Relaxed structures from a DFT study of the reaction Cl* + H* → HCl(g) (recombinative desorption) at the two atoms of one dimer (Si-Cl and Si-H) on otherwise H-covered Si(001)-2×1, with one Ga atom just under the site

They can include metastable forms and reference structures, such as a clean host or a free molecule. Learned potentials proposed many of the starting structures, and made any amorphous part.

A slab (ClGaH47Si111, net moment 1 μB), relaxed in r2SCAN+rVV10 with the first 64 atoms held:
160
Lattice="15.3748 0 0 0 15.3748 0 0 0 25" pbc="T T F"
H 1.922 0.789 6
H 5.766 0.789 6
H 9.609 0.789 6
H 13.453 0.789 6
H 1.922 3.055 6
H 5.766 3.055 6
H 9.609 3.055 6
H 13.453 3.055 6
H 1.922 4.633 6
H 5.766 4.633 6
H 9.609 4.633 6
H 13.453 4.633 6
H 1.922 6.899 6
H 5.766 6.899 6
H 9.609 6.899 6
H 13.453 6.899 6
H 1.922 8.476 6
H 5.766 8.476 6
H 9.609 8.476 6
H 13.453 8.476 6
H 1.922 10.742 6
H 5.766 10.742 6
H 9.609 10.742 6
H 13.453 10.742 6
H 1.922 12.32 6
H 5.766 12.32 6
H 9.609 12.32 6
H 13.453 12.32 6
H 1.922 14.586 6
H 5.766 14.586 6
H 9.609 14.586 6
H 13.453 14.586 6
Si 1.922 1.922 6.968
Si 5.766 1.922 6.968
Si 9.609 1.922 6.968
Si 13.453 1.922 6.968
Si 1.922 5.766 6.968
Si 5.766 5.766 6.968
Si 9.609 5.766 6.968
Si 13.453 5.766 6.968
Si 1.922 9.609 6.968
Si 5.766 9.609 6.968
Si 9.609 9.609 6.968
Si 13.453 9.609 6.968
Si 1.922 13.453 6.968
Si 5.766 13.453 6.968
Si 9.609 13.453 6.968
Si 13.453 13.453 6.968
Si 0 1.922 8.327
Si 3.844 1.922 8.327
Si 7.687 1.922 8.327
Si 11.531 1.922 8.327
Si 0 5.766 8.327
Si 3.844 5.766 8.327
Si 7.687 5.766 8.327
Si 11.531 5.766 8.327
Si 0 9.609 8.327
Si 3.844 9.609 8.327
Si 7.687 9.609 8.327
Si 11.531 9.609 8.327
Si 0 13.453 8.327
Si 3.844 13.453 8.327
Si 7.687 13.453 8.327
Si 11.531 13.453 8.327
Si 3.881 0.001 9.688
Si 7.656 0.002 9.688
Si 11.564 0.001 9.685
Si 15.345 -0.001 9.684
Si 3.87 3.84 9.68
Si 7.651 3.849 9.693
Si 11.559 3.846 9.688
Si 15.338 3.841 9.681
Si 3.874 7.689 9.68
Si 7.654 7.685 9.689
Si 11.572 7.689 9.677
Si 15.342 7.688 9.682
Si 3.879 11.529 9.685
Si 7.656 11.529 9.686
Si 11.567 11.531 9.682
Si 15.347 11.531 9.682
Si 9.622 7.681 10.948
Si 1.925 -0.001 10.96
Si 9.61 0.01 10.964
Si 1.916 3.84 10.955
Si 9.602 3.868 10.975
Si 1.92 7.685 10.956
Si 1.925 11.529 10.96
Si 9.612 11.531 10.957
Si 5.771 0.005 11.135
Si 5.75 3.846 11.122
Si 13.452 3.841 11.123
Si 5.755 7.667 11.121
Si 13.455 7.682 11.126
Si 5.769 11.524 11.129
Si 13.458 11.534 11.12
Si 13.455 15.372 11.123
Si 1.926 1.921 12.275
Si 9.614 1.94 12.282
Si 1.896 5.762 12.268
Si 9.622 5.8 12.301
Si 1.929 9.605 12.274
Si 9.628 9.599 12.266
Si 1.925 13.451 12.274
Si 9.612 13.454 12.272
Si 5.775 1.934 12.544
Si 13.458 1.917 12.525
Si 5.727 5.761 12.534
Si 13.457 5.757 12.529
Si 5.76 9.59 12.526
Si 13.47 9.611 12.517
Si 5.765 13.448 12.531
Si 13.458 13.451 12.527
Si 3.7 5.758 13.748
Si 7.806 9.588 13.744
Si 0.111 1.918 13.766
Si 3.736 1.923 13.774
Si 7.814 1.931 13.786
Si 11.433 1.924 13.769
Ga 7.736 5.685 13.812
Si 0.1 5.761 13.769
Si 11.442 5.753 13.772
Si 0.116 9.607 13.766
Si 3.735 9.599 13.776
Si 11.447 9.613 13.759
Si 3.735 13.449 13.772
Si 7.8 13.435 13.761
Si 0.113 13.45 13.769
Si 11.425 13.452 13.766
Si 3.127 -0.001 14.99
Si 10.818 -0.001 14.989
Si 0.71 3.839 14.989
Si 3.116 3.845 14.988
Si 10.851 3.832 15.024
Si 0.711 7.683 14.988
Si 3.119 7.674 14.987
Si 8.523 7.712 15.017
Si 10.914 7.687 15.004
Si 0.721 11.528 14.988
Si 3.129 11.526 14.991
Si 8.422 11.508 14.99
Si 10.825 11.525 14.989
Si 0.719 15.372 14.988
Si 8.413 15.36 14.992
Si 8.455 3.793 15.128
H 0.168 3.836 16.38
H 11.47 3.833 16.383
H 3.656 3.857 16.38
H 0.169 7.689 16.378
H 3.658 7.665 16.379
H 11.449 7.709 16.396
H 0.183 11.527 16.381
H 3.663 11.53 16.385
H 7.875 11.5 16.377
H 11.361 11.525 16.382
H 0.182 15.371 16.381
H 3.661 15.371 16.384
H 7.877 15.356 16.384
H 11.357 15.372 16.381
H 7.992 3.608 16.534
Cl 7.798 7.804 16.968

A slab (GaH46Si111, net moment 1 μB), relaxed in r2SCAN+rVV10 with the first 64 atoms held:
158
Lattice="15.3748 0 0 0 15.3748 0 0 0 25" pbc="T T F"
H 1.922 0.789 6
H 5.766 0.789 6
H 9.609 0.789 6
H 13.453 0.789 6
H 1.922 3.055 6
H 5.766 3.055 6
H 9.609 3.055 6
H 13.453 3.055 6
H 1.922 4.633 6
H 5.766 4.633 6
H 9.609 4.633 6
H 13.453 4.633 6
H 1.922 6.899 6
H 5.766 6.899 6
H 9.609 6.899 6
H 13.453 6.899 6
H 1.922 8.476 6
H 5.766 8.476 6
H 9.609 8.476 6
H 13.453 8.476 6
H 1.922 10.742 6
H 5.766 10.742 6
H 9.609 10.742 6
H 13.453 10.742 6
H 1.922 12.32 6
H 5.766 12.32 6
H 9.609 12.32 6
H 13.453 12.32 6
H 1.922 14.586 6
H 5.766 14.586 6
H 9.609 14.586 6
H 13.453 14.586 6
Si 1.922 1.922 6.968
Si 5.766 1.922 6.968
Si 9.609 1.922 6.968
Si 13.453 1.922 6.968
Si 1.922 5.766 6.968
Si 5.766 5.766 6.968
Si 9.609 5.766 6.968
Si 13.453 5.766 6.968
Si 1.922 9.609 6.968
Si 5.766 9.609 6.968
Si 9.609 9.609 6.968
Si 13.453 9.609 6.968
Si 1.922 13.453 6.968
Si 5.766 13.453 6.968
Si 9.609 13.453 6.968
Si 13.453 13.453 6.968
Si 0 1.922 8.327
Si 3.844 1.922 8.327
Si 7.687 1.922 8.327
Si 11.531 1.922 8.327
Si 0 5.766 8.327
Si 3.844 5.766 8.327
Si 7.687 5.766 8.327
Si 11.531 5.766 8.327
Si 0 9.609 8.327
Si 3.844 9.609 8.327
Si 7.687 9.609 8.327
Si 11.531 9.609 8.327
Si 0 13.453 8.327
Si 3.844 13.453 8.327
Si 7.687 13.453 8.327
Si 11.531 13.453 8.327
Si 3.884 -0.001 9.687
Si 7.656 0.001 9.685
Si 11.567 -0.001 9.682
Si 3.862 3.836 9.677
Si 15.33 3.84 9.679
Si 7.641 3.85 9.698
Si 11.525 3.858 9.714
Si 3.879 7.686 9.681
Si 7.662 7.683 9.695
Si 11.573 7.685 9.681
Si 15.344 7.687 9.681
Si 3.88 11.531 9.679
Si 7.655 11.532 9.677
Si 11.581 11.534 9.671
Si 15.355 11.532 9.678
Si 15.349 15.373 9.681
Si 9.625 11.571 10.925
Si 9.613 0.023 10.955
Si 1.908 3.835 10.952
Si 9.563 3.907 11.032
Si 1.923 7.684 10.953
Si 9.631 7.701 10.965
Si 1.93 11.528 10.958
Si 1.928 15.371 10.958
Si 5.737 3.827 11.12
Si 13.444 3.832 11.121
Si 5.762 7.663 11.126
Si 13.46 7.678 11.124
Si 5.766 11.525 11.118
Si 13.469 11.533 11.112
Si 5.772 15.37 11.135
Si 13.461 15.367 11.116
Si 9.651 9.65 12.227
Si 1.926 1.917 12.274
Si 9.608 1.936 12.286
Si 1.888 5.759 12.262
Si 1.937 9.604 12.271
Si 1.931 13.449 12.273
Si 9.619 13.468 12.264
Si 9.597 5.876 12.412
Si 5.779 1.914 12.543
Si 13.462 1.906 12.518
Si 5.699 5.736 12.513
Si 13.473 5.749 12.523
Si 5.763 9.596 12.506
Si 13.489 9.612 12.504
Si 5.772 13.437 12.527
Si 13.467 13.447 12.519
Si 3.687 5.75 13.74
Si 7.817 9.599 13.7
Si 11.468 9.629 13.731
Si 7.816 1.845 13.795
Si 0.112 1.911 13.764
Si 3.738 1.916 13.77
Si 11.439 1.896 13.758
Si 11.487 5.713 13.8
Si 0.104 5.756 13.772
Si 0.126 9.606 13.763
Si 3.745 9.598 13.771
Si 0.119 13.446 13.765
Si 3.742 13.446 13.769
Si 7.809 13.392 13.759
Si 11.436 13.446 13.752
Ga 7.575 5.546 13.967
Si 8.556 7.561 14.56
Si 10.866 7.686 14.881
Si 0.709 3.831 14.988
Si 3.115 3.837 14.984
Si 10.865 3.787 15.019
Si 0.716 7.682 14.984
Si 3.123 7.671 14.977
Si 0.727 11.525 14.986
Si 3.135 11.523 14.986
Si 8.444 11.476 14.974
Si 10.846 11.523 14.976
Si 8.418 15.295 14.988
Si 0.722 15.367 14.987
Si 3.13 15.368 14.988
Si 10.825 15.352 14.983
Si 8.47 3.674 15.105
H 0.167 3.83 16.38
H 11.462 3.78 16.388
H 3.658 3.858 16.374
H 0.179 7.69 16.377
H 3.663 7.657 16.369
H 0.189 11.523 16.379
H 3.669 11.525 16.381
H 7.892 11.461 16.36
H 11.383 11.522 16.369
H 7.886 15.307 16.383
H 0.184 15.365 16.379
H 3.664 15.367 16.382
H 11.371 15.352 16.373
H 8.017 3.556 16.523
